Relaxed surfaces of Rh4Ni8Sb8GeTe7 (P3m1)

Miller indices refer to the conventional cell with roughly a = 7.8 Å, c = 11.2 Å. A slab's termination, or an adsorbate's site, needn't be the most stable one. Unless it was free, the lattice is the bulk crystal's, which may come from another functional.

A (0001) slab (1 Ge, 8 Ni, 4 Rh, 8 Sb and 7 Te atoms), relaxed in RPBE with the first 16 atoms held:
28
Lattice="7.7809 0 0 -3.8905 6.7385 0 0 0 22.4831" pbc="T T F"
Te -1.934 3.376 5.869
Te 1.934 3.376 5.869
Te 0 6.725 5.869
Ge 0 0 6.17
Ni 3.89 2.246 7.157
Ni 0 2.309 7.186
Ni -1.891 5.584 7.186
Ni 1.891 5.584 7.186
Sb 1.938 1.119 8.431
Sb 5.843 1.119 8.431
Sb 3.89 4.5 8.431
Sb 0 4.492 8.679
Rh 0 2.156 10.008
Rh 3.89 2.246 9.976
Rh -2.024 5.661 10.008
Rh 2.024 5.661 10.008
Sb -1.942 3.371 11.447
Sb 1.942 3.371 11.447
Sb 0 6.735 11.447
Sb 0 0 11.611
Ni 3.89 2.246 12.791
Ni 0 2.273 12.823
Ni -1.922 5.602 12.823
Ni 1.922 5.602 12.823
Te 1.962 1.133 14.089
Te 5.819 1.133 14.089
Te 0 4.492 14.12
Te 3.89 4.473 14.089

A (0001) slab with C added as an adsorbate (1 C, 1 Ge, 8 Ni, 4 Rh, 8 Sb and 7 Te atoms), relaxed in RPBE with the first 16 atoms held:
29
Lattice="7.7809 0 0 -3.8905 6.7385 0 0 0 22.4831" pbc="T T F"
Te 1.959 1.131 5.903
Te 5.822 1.131 5.903
Te 0 4.492 5.876
Te 3.89 4.476 5.903
Ni 3.89 2.246 7.196
Ni 0 2.27 7.171
Ni -1.924 5.603 7.171
Ni 1.924 5.603 7.171
Sb 0 0 8.401
Sb 3.89 0 8.549
Sb -1.946 3.369 8.549
Sb 1.946 3.369 8.549
Rh 0 2.156 9.975
Rh 3.89 2.246 10.008
Rh -2.024 5.661 9.975
Rh 2.024 5.661 9.975
Sb -0.068 4.453 11.283
Sb 5.84 1.146 11.508
Sb 3.913 4.484 11.507
Sb 1.973 1.139 11.587
Ni 1.789 5.525 12.632
Ni -0.047 2.294 12.863
Ni 3.936 2.273 12.917
Ni -1.927 5.549 12.862
Ge 3.841 6.708 13.841
Te -1.915 3.386 14.203
Te 1.986 3.468 14.269
Te 0.105 6.725 14.27
C 2.189 5.76 14.502

A (0001) slab (1 Ge, 8 Ni, 4 Rh, 8 Sb and 7 Te atoms), relaxed in RPBE with the first 16 atoms held:
28
Lattice="7.7809 0 0 -3.8905 6.7385 0 0 0 22.4831" pbc="T T F"
Te 1.959 1.131 5.903
Te 5.822 1.131 5.903
Te 0 4.492 5.876
Te 3.89 4.476 5.903
Ni 3.89 2.246 7.196
Ni 0 2.27 7.171
Ni -1.924 5.603 7.171
Ni 1.924 5.603 7.171
Sb 0 0 8.401
Sb 3.89 0 8.549
Sb -1.946 3.369 8.549
Sb 1.946 3.369 8.549
Rh 0 2.156 9.975
Rh 3.89 2.246 10.008
Rh -2.024 5.661 9.975
Rh 2.024 5.661 9.975
Sb 0 4.493 11.306
Sb 1.936 1.118 11.58
Sb 5.845 1.118 11.58
Sb 3.89 4.503 11.58
Ni 3.89 2.247 12.845
Ni 0 2.316 12.81
Ni -1.888 5.582 12.811
Ni 1.888 5.583 12.811
Ge -0.001 0.002 13.827
Te -1.929 3.379 14.126
Te 1.929 3.379 14.126
Te 0 6.72 14.125

A (0001) slab with CH3 added as an adsorbate (1 C, 1 Ge, 3 H, 8 Ni, 4 Rh, 8 Sb and 7 Te atoms), relaxed in RPBE with the first 16 atoms held:
32
Lattice="7.7809 0 0 -3.8905 6.7385 0 0 0 22.4831" pbc="T T F"
Te 1.959 1.131 5.903
Te 5.822 1.131 5.903
Te 0 4.492 5.876
Te 3.89 4.476 5.903
Ni 3.89 2.246 7.196
Ni 0 2.27 7.171
Ni -1.924 5.603 7.171
Ni 1.924 5.603 7.171
Sb 0 0 8.401
Sb 3.89 0 8.549
Sb -1.946 3.369 8.549
Sb 1.946 3.369 8.549
Rh 0 2.156 9.975
Rh 3.89 2.246 10.008
Rh -2.024 5.661 9.975
Rh 2.024 5.661 9.975
Sb 0 4.493 11.329
Sb 1.949 1.126 11.539
Sb 5.832 1.125 11.539
Sb 3.89 4.488 11.538
Ni 3.891 2.246 12.831
Ni 0 2.279 12.79
Ni -1.918 5.599 12.791
Ni 1.918 5.598 12.791
Ge 0 0.001 13.794
Te -1.927 3.379 14.092
Te 1.928 3.379 14.093
Te 0 6.718 14.092
C 3.89 6.737 15.815
H 0.889 0.532 16.171
H 6.874 0.504 16.168
H 3.906 5.7 16.173
